Relaxed surfaces of PbGeS2 (P21)

Miller indices refer to the conventional cell with roughly a = 5.8 Å, b = 5.8 Å, c = 5.8 Å, beta = 102.9°. A slab's termination, or an adsorbate's site, needn't be the most stable one. Unless it was free, the lattice is the bulk crystal's, which may come from another functional.

A (001) slab (6 Ge, 6 Pb and 12 S atoms), relaxed in r2SCAN+rVV10:
24
Lattice="5.8141 0 0 0 5.8131 0 0 0 28.9397" pbc="T T F"
Pb 2.914 2.87 7.307
Ge 0.192 0.041 7.446
S 2.579 5.714 7.479
S 0.09 2.484 7.744
S 5.706 5.388 9.783
S 3.201 2.821 10.029
Ge 5.605 3.004 10.045
Pb 2.852 5.745 10.281
Pb 1.603 2.836 12.932
Ge 4.731 0.081 13.164
S 1.301 5.745 13.173
S 4.583 2.483 13.464
S 4.438 5.389 15.476
S 1.906 2.838 15.767
Ge 4.29 2.987 15.776
Pb 1.604 5.743 16.008
Pb 0.355 2.839 18.659
Ge 3.416 0.098 18.895
S 0.006 5.728 18.91
S 3.315 2.482 19.157
S 3.117 5.39 21.196
S 0.628 2.808 21.461
Ge 3.015 2.948 21.494
Pb 0.293 5.776 21.633

A (10-2) slab (8 Ge, 8 Pb and 16 S atoms), relaxed in r2SCAN+rVV10 with the first 14 atoms held:
32
Lattice="5.8131 0 0 0 11.791 0 0 0 26.9038" pbc="T T F"
Ge 5.725 2.054 11.27
Ge 2.819 7.864 11.539
S 0.426 7.931 11.92
S 0.085 11.764 12.389
Pb 0.07 5.037 12.826
Pb 2.976 11.581 12.791
S 2.991 4.854 13.229
S 3.333 8.688 13.698
Ge 5.725 8.754 14.078
Ge 2.819 2.773 14.348
S 0.426 2.84 14.728
S 0.085 6.673 15.197
Pb 2.976 6.49 15.599
Pb 0.07 11.737 15.634
Pb 5.801 3.563 7.602
S 2.97 3.285 7.671
Ge 2.842 1.183 8.718
S 0.392 1.225 9.088
S 5.731 5.086 9.727
Pb 2.997 4.777 10.096
Pb 0.021 10.147 10.162
S 2.993 9.955 10.452
S 3.321 2.014 10.947
S 2.981 11.587 16.026
S 3.363 3.613 16.519
Ge 5.724 3.652 16.876
Ge 2.764 9.515 17.247
S 0.395 9.572 17.523
S 0.034 1.419 18.097
Pb 2.919 1.336 18.317
S 3.373 10.456 19.325
Ge 5.686 10.865 19.361

A (001) slab (8 Ge, 8 Pb and 16 S atoms), relaxed in r2SCAN+rVV10 with the first 10 atoms held:
32
Lattice="5.8141 0 0 0 5.8131 0 0 0 34.6345" pbc="T T F"
S 4.608 2.48 13.509
S 4.413 5.387 15.431
S 1.924 2.822 15.771
Ge 4.287 2.995 15.796
Pb 1.57 5.743 16.035
Pb 0.333 2.837 18.599
Ge 3.43 0.088 18.838
S 5.793 5.728 18.864
S 3.305 2.48 19.203
S 3.109 5.387 21.126
Pb 2.913 2.859 7.314
Ge 0.196 0.029 7.438
S 2.583 5.707 7.47
S 0.089 2.472 7.753
S 5.71 5.377 9.772
S 3.206 2.816 10.043
Ge 5.609 2.998 10.049
Pb 2.853 5.738 10.285
Pb 1.61 2.831 12.924
Ge 4.731 0.083 13.137
S 1.295 5.729 13.16
S 0.608 2.823 21.475
Ge 2.987 2.989 21.498
Pb 0.294 5.737 21.711
Pb 4.864 2.831 24.35
Ge 2.109 0.092 24.585
S 4.512 5.722 24.592
S 2.008 2.47 24.862
S 1.814 5.378 26.881
S 5.135 2.801 27.164
Ge 1.708 2.935 27.197
Pb 4.804 5.766 27.32
